Relaxed structures from a DFT study of these cases:
- a layer of atomic O on the Ir(111) surface; 5.2 O atoms/nm²
- subsurface interstitial O under the Ir(111) surface
- inward diffusion of O at the Ir(111) surface
- outward diffusion of O at the Ir(111) surface
- the transition state for diffusion of O into the Ir(111) surface

They can include metastable forms, forms that only their symmetry keeps from distorting, and reference structures, such as a clean host or a free molecule. Many lattices were held, and may come from another functional. Learned potentials proposed many of the starting structures, and made any amorphous part.

A slab (54 Ir and 3 O atoms), relaxed in rev-vdW-DF2 with the first 18 atoms held:
57
Lattice="8.1915 0 0 -4.0958 7.0941 0 0 0 24.6" pbc="T T F"
Ir 1.365 0.788 5.5
Ir 4.096 0.788 5.5
Ir 6.826 0.788 5.5
Ir 0 3.153 5.5
Ir 2.731 3.153 5.5
Ir 5.461 3.153 5.5
Ir -1.365 5.518 5.5
Ir 1.365 5.518 5.5
Ir 4.096 5.518 5.5
Ir 0 0 7.73
Ir 2.731 0 7.73
Ir 5.461 0 7.73
Ir -1.365 2.365 7.73
Ir 1.365 2.365 7.73
Ir 4.096 2.365 7.73
Ir -2.73 4.729 7.73
Ir 0 4.729 7.73
Ir 2.73 4.729 7.73
Ir 0.004 1.577 9.938
Ir 2.731 1.572 9.938
Ir 5.459 1.577 9.938
Ir -1.365 3.936 9.939
Ir 1.363 3.942 9.938
Ir 4.099 3.942 9.938
Ir -2.733 6.307 9.938
Ir 0.004 6.306 9.938
Ir 2.731 6.301 9.938
Ir 6.828 0.786 12.126
Ir 2.732 3.151 12.126
Ir -1.363 5.515 12.126
Ir 1.367 0.786 12.192
Ir 4.097 0.786 12.192
Ir 0.001 3.15 12.192
Ir 5.463 3.15 12.192
Ir 1.367 5.515 12.192
Ir 4.098 5.515 12.192
Ir 2.733 0.007 14.391
Ir -1.363 2.372 14.391
Ir 1.359 2.357 14.391
Ir 4.107 2.357 14.391
Ir 0.011 4.722 14.391
Ir 2.733 4.737 14.391
Ir 5.455 4.722 14.391
Ir -4.085 7.086 14.391
Ir 1.359 7.087 14.391
Ir 0.006 1.576 16.603
Ir 2.733 1.569 16.603
Ir 5.459 1.576 16.603
Ir -1.363 3.934 16.603
Ir 1.363 3.941 16.603
Ir 4.102 3.941 16.603
Ir -2.733 6.305 16.603
Ir 0.006 6.305 16.603
Ir 2.733 6.298 16.603
O 6.828 0.785 17.937
O 2.733 3.15 17.937
O -1.363 5.515 17.937

A slab (54 Ir and 3 O atoms), relaxed in rev-vdW-DF2 with the first 18 atoms held:
57
Lattice="8.1915 0 0 -4.0958 7.0941 0 0 0 24.6" pbc="T T F"
Ir 1.365 0.788 5.5
Ir 4.096 0.788 5.5
Ir 6.826 0.788 5.5
Ir 0 3.153 5.5
Ir 2.731 3.153 5.5
Ir 5.461 3.153 5.5
Ir -1.365 5.518 5.5
Ir 1.365 5.518 5.5
Ir 4.096 5.518 5.5
Ir 0 0 7.73
Ir 2.731 0 7.73
Ir 5.461 0 7.73
Ir -1.365 2.365 7.73
Ir 1.365 2.365 7.73
Ir 4.096 2.365 7.73
Ir -2.73 4.729 7.73
Ir 0 4.729 7.73
Ir 2.73 4.729 7.73
Ir -0.001 1.577 9.934
Ir 2.73 1.577 9.934
Ir 5.46 1.577 9.934
Ir -1.366 3.942 9.934
Ir 1.365 3.941 9.934
Ir 4.095 3.941 9.934
Ir -2.731 6.306 9.934
Ir -0.001 6.306 9.934
Ir 2.73 6.306 9.934
Ir 1.374 0.794 12.17
Ir 4.095 0.778 12.17
Ir 6.816 0.795 12.17
Ir -0.001 3.143 12.17
Ir 2.72 3.16 12.169
Ir 5.47 3.159 12.17
Ir -1.376 5.524 12.169
Ir 1.374 5.524 12.17
Ir 4.095 5.507 12.17
Ir 8.19 0.001 14.315
Ir 4.094 2.366 14.315
Ir -0.002 4.731 14.315
Ir 2.728 0.002 14.419
Ir 5.458 0.002 14.419
Ir 1.363 2.366 14.419
Ir 6.824 2.366 14.419
Ir 2.728 4.731 14.419
Ir 5.458 4.731 14.419
Ir -0.002 1.588 16.603
Ir 2.72 1.573 16.603
Ir 5.467 1.573 16.603
Ir -1.376 3.938 16.603
Ir 1.371 3.938 16.603
Ir 4.094 3.952 16.603
Ir -2.725 6.303 16.603
Ir -0.002 6.317 16.603
Ir 2.72 6.303 16.603
O 8.189 0.002 17.922
O 4.094 2.366 17.922
O -0.002 4.731 17.922

A slab (54 Ir and 3 O atoms), relaxed in rev-vdW-DF2 with the first 18 atoms held:
57
Lattice="8.1915 0 0 -4.0958 7.0941 0 0 0 24.6" pbc="T T F"
Ir 1.365 0.788 5.5
Ir 4.096 0.788 5.5
Ir 6.826 0.788 5.5
Ir 0 3.153 5.5
Ir 2.731 3.153 5.5
Ir 5.461 3.153 5.5
Ir -1.365 5.518 5.5
Ir 1.365 5.518 5.5
Ir 4.096 5.518 5.5
Ir 0 0 7.73
Ir 2.731 0 7.73
Ir 5.461 0 7.73
Ir -1.365 2.365 7.73
Ir 1.365 2.365 7.73
Ir 4.096 2.365 7.73
Ir -2.73 4.729 7.73
Ir 0 4.729 7.73
Ir 2.73 4.729 7.73
Ir -0.002 1.577 9.934
Ir 2.726 1.575 9.939
Ir 5.465 1.58 9.94
Ir -1.366 3.937 9.939
Ir 1.362 3.943 9.935
Ir 4.097 3.944 9.934
Ir -2.734 6.307 9.939
Ir 0.005 6.302 9.941
Ir 2.732 6.308 9.932
Ir 4.094 0.79 12.142
Ir 2.733 3.153 12.134
Ir -1.366 5.521 12.133
Ir 1.375 0.791 12.188
Ir 6.822 0.786 12.173
Ir 0.003 3.157 12.179
Ir 5.453 3.155 12.193
Ir 1.363 5.519 12.192
Ir 4.095 5.514 12.184
Ir 0.001 0 14.368
Ir 2.722 0.006 14.393
Ir 5.469 0 14.39
Ir -1.366 2.366 14.366
Ir 1.358 2.366 14.388
Ir 4.097 2.369 14.404
Ir 0.009 4.724 14.386
Ir 2.732 4.738 14.394
Ir 5.45 4.732 14.395
Ir -1.335 3.954 16.549
Ir -0.032 6.287 16.544
Ir 2.718 1.522 16.603
Ir -0.007 1.596 16.608
Ir 5.461 1.585 16.595
Ir 1.308 3.951 16.62
Ir -2.673 6.345 16.626
Ir 4.164 3.886 16.66
Ir 2.667 6.306 16.678
O 6.815 0.867 17.95
O 2.666 3.107 17.907
O 4.169 5.537 17.9

A slab (54 Ir and 3 O atoms), relaxed in rev-vdW-DF2 with the first 18 atoms held:
57
Lattice="8.1915 0 0 -4.0958 7.0941 0 0 0 24.6" pbc="T T F"
Ir 1.365 0.788 5.5
Ir 4.096 0.788 5.5
Ir 6.826 0.788 5.5
Ir 0 3.153 5.5
Ir 2.731 3.153 5.5
Ir 5.461 3.153 5.5
Ir -1.365 5.518 5.5
Ir 1.365 5.518 5.5
Ir 4.096 5.518 5.5
Ir 0 0 7.73
Ir 2.731 0 7.73
Ir 5.461 0 7.73
Ir -1.365 2.365 7.73
Ir 1.365 2.365 7.73
Ir 4.096 2.365 7.73
Ir -2.73 4.729 7.73
Ir 0 4.729 7.73
Ir 2.73 4.729 7.73
Ir 0 1.577 9.932
Ir 2.729 1.574 9.936
Ir 5.463 1.577 9.939
Ir -1.367 3.937 9.938
Ir 1.362 3.941 9.936
Ir 4.098 3.942 9.933
Ir -2.734 6.306 9.938
Ir 0.004 6.308 9.937
Ir 2.731 6.307 9.939
Ir 2.729 3.153 12.125
Ir -1.362 5.52 12.127
Ir 1.369 0.788 12.184
Ir 4.091 0.79 12.178
Ir 6.831 0.791 12.17
Ir 0.002 3.156 12.184
Ir 5.458 3.152 12.187
Ir 1.363 5.513 12.178
Ir 4.093 5.516 12.187
Ir 2.723 0.011 14.403
Ir 5.463 0.002 14.353
Ir -1.367 2.382 14.39
Ir 1.359 2.362 14.378
Ir 4.1 2.369 14.402
Ir 0.005 4.718 14.403
Ir 2.735 4.732 14.402
Ir 5.459 4.729 14.365
Ir -4.082 7.084 14.39
Ir 0.005 6.31 16.538
Ir 2.723 1.548 16.61
Ir -0.005 1.574 16.606
Ir 5.458 1.554 16.599
Ir -1.325 3.949 16.614
Ir 1.337 3.95 16.609
Ir 4.101 3.945 16.633
Ir -2.704 6.338 16.614
Ir 2.709 6.315 16.599
O 6.819 0.785 17.942
O 2.679 3.124 17.941
O -2.655 4.774 17.935

A slab (54 Ir and 3 O atoms), relaxed in rev-vdW-DF2 with the first 18 atoms held:
57
Lattice="8.1915 0 0 -4.0958 7.0941 0 0 0 24.6" pbc="T T F"
Ir 1.365 0.788 5.5
Ir 4.096 0.788 5.5
Ir 6.826 0.788 5.5
Ir 0 3.153 5.5
Ir 2.731 3.153 5.5
Ir 5.461 3.153 5.5
Ir -1.365 5.518 5.5
Ir 1.365 5.518 5.5
Ir 4.096 5.518 5.5
Ir 0 0 7.73
Ir 2.731 0 7.73
Ir 5.461 0 7.73
Ir -1.365 2.365 7.73
Ir 1.365 2.365 7.73
Ir 4.096 2.365 7.73
Ir -2.73 4.729 7.73
Ir 0 4.729 7.73
Ir 2.73 4.729 7.73
Ir -0.006 1.573 9.93
Ir 2.735 1.576 9.928
Ir 5.462 1.573 9.94
Ir -1.37 3.942 9.94
Ir 1.367 3.945 9.928
Ir 4.108 3.948 9.948
Ir -2.732 6.301 9.94
Ir 0.004 6.308 9.939
Ir 2.728 6.308 9.94
Ir 1.366 0.76 12.143
Ir -0.024 3.167 12.143
Ir 2.739 3.158 12.121
Ir 4.088 0.792 12.192
Ir 6.834 0.792 12.183
Ir 5.457 3.154 12.195
Ir -1.353 5.524 12.163
Ir 1.365 5.508 12.192
Ir 4.095 5.514 12.195
Ir 1.356 2.359 14.197
Ir -0.002 0.012 14.42
Ir 2.72 0.036 14.415
Ir -1.356 2.357 14.419
Ir 4.1 2.366 14.416
Ir 0.026 4.702 14.415
Ir 2.734 4.733 14.416
Ir 5.456 4.727 14.426
Ir 1.357 7.089 14.363
O 1.302 2.328 16.21
Ir 5.492 1.566 16.616
Ir -1.37 3.961 16.608
Ir 4.122 3.957 16.638
Ir -2.716 6.292 16.608
Ir -0.082 6.259 16.583
Ir 2.736 6.338 16.617
Ir 2.97 1.424 16.842
Ir 1.353 4.224 16.842
Ir -0.173 1.476 17.081
O 2.852 3.223 18.008
O 6.541 0.624 18.123

A slab (54 Ir and 3 O atoms), relaxed in rev-vdW-DF2 with the first 18 atoms held:
57
Lattice="8.1915 0 0 -4.0958 7.0941 0 0 0 24.6" pbc="T T F"
Ir 1.365 0.788 5.5
Ir 4.096 0.788 5.5
Ir 6.826 0.788 5.5
Ir 0 3.153 5.5
Ir 2.731 3.153 5.5
Ir 5.461 3.153 5.5
Ir -1.365 5.518 5.5
Ir 1.365 5.518 5.5
Ir 4.096 5.518 5.5
Ir 0 0 7.73
Ir 2.731 0 7.73
Ir 5.461 0 7.73
Ir -1.365 2.365 7.73
Ir 1.365 2.365 7.73
Ir 4.096 2.365 7.73
Ir -2.73 4.729 7.73
Ir 0 4.729 7.73
Ir 2.73 4.729 7.73
Ir 0.001 1.575 9.94
Ir 2.732 1.572 9.94
Ir 5.463 1.576 9.936
Ir -1.368 3.938 9.937
Ir 1.362 3.943 9.938
Ir 4.101 3.943 9.94
Ir -2.734 6.309 9.918
Ir 0.002 6.31 9.938
Ir 2.733 6.306 9.94
Ir 2.725 3.157 12.135
Ir -1.365 5.518 12.132
Ir 1.372 0.785 12.166
Ir 4.099 0.79 12.19
Ir 6.816 0.794 12.18
Ir 0.006 3.149 12.181
Ir 5.461 3.15 12.19
Ir 1.371 5.515 12.181
Ir 4.102 5.514 12.166
Ir -0.102 4.789 14.342
Ir 2.736 0.012 14.403
Ir 8.184 0.005 14.361
Ir 1.368 2.23 14.398
Ir -1.354 2.373 14.409
Ir 4.095 2.365 14.41
Ir 5.454 4.719 14.403
Ir 2.849 4.795 14.398
Ir 1.364 7.081 14.409
O 1.367 3.941 15.469
Ir 2.723 1.492 16.628
Ir 5.452 1.582 16.641
Ir -1.413 3.952 16.622
Ir 4.166 3.992 16.628
Ir -2.735 6.309 16.568
Ir -0.034 6.343 16.623
Ir -0.014 1.575 16.668
Ir 2.725 6.319 16.669
Ir 0.962 4.175 17.51
O 2.683 3.181 17.804
O 6.785 0.813 18.009

A slab (54 Ir and 3 O atoms), relaxed in rev-vdW-DF2 with the first 18 atoms held:
57
Lattice="8.1915 0 0 -4.0958 7.0941 0 0 0 24.6" pbc="T T F"
Ir 1.365 0.788 5.5
Ir 4.096 0.788 5.5
Ir 6.826 0.788 5.5
Ir 0 3.153 5.5
Ir 2.731 3.153 5.5
Ir 5.461 3.153 5.5
Ir -1.365 5.518 5.5
Ir 1.365 5.518 5.5
Ir 4.096 5.518 5.5
Ir 0 0 7.73
Ir 2.731 0 7.73
Ir 5.461 0 7.73
Ir -1.365 2.365 7.73
Ir 1.365 2.365 7.73
Ir 4.096 2.365 7.73
Ir -2.73 4.729 7.73
Ir 0 4.729 7.73
Ir 2.73 4.729 7.73
Ir 0.001 1.575 9.929
Ir 2.731 1.574 9.934
Ir 5.46 1.575 9.929
Ir -1.365 3.942 9.931
Ir 1.369 3.945 9.944
Ir 4.093 3.945 9.944
Ir -2.731 6.308 9.942
Ir 0.001 6.308 9.942
Ir 2.731 6.3 9.938
Ir 6.826 0.769 12.135
Ir -1.365 5.516 12.138
Ir 1.364 0.789 12.195
Ir 4.097 0.789 12.195
Ir 2.731 3.135 12.164
Ir 0.022 3.167 12.152
Ir 5.44 3.167 12.152
Ir 1.359 5.509 12.2
Ir 4.102 5.51 12.2
Ir 6.826 2.355 14.214
Ir 2.731 0.022 14.395
Ir 5.474 0.002 14.382
Ir 8.178 0.003 14.382
Ir 1.333 2.36 14.417
Ir 4.128 2.36 14.417
Ir -0.002 4.713 14.417
Ir 2.731 4.727 14.432
Ir 5.463 4.714 14.416
O -1.366 2.404 16.236
Ir 2.731 1.62 16.635
Ir -2.718 6.331 16.572
Ir -0.013 6.331 16.572
Ir 2.731 6.32 16.62
Ir 1.315 3.97 16.657
Ir 4.147 3.97 16.657
Ir -1.365 4.271 16.82
Ir 0.223 1.44 16.917
Ir 5.237 1.44 16.918
O 2.731 3.242 17.962
O 6.827 0.651 18.072
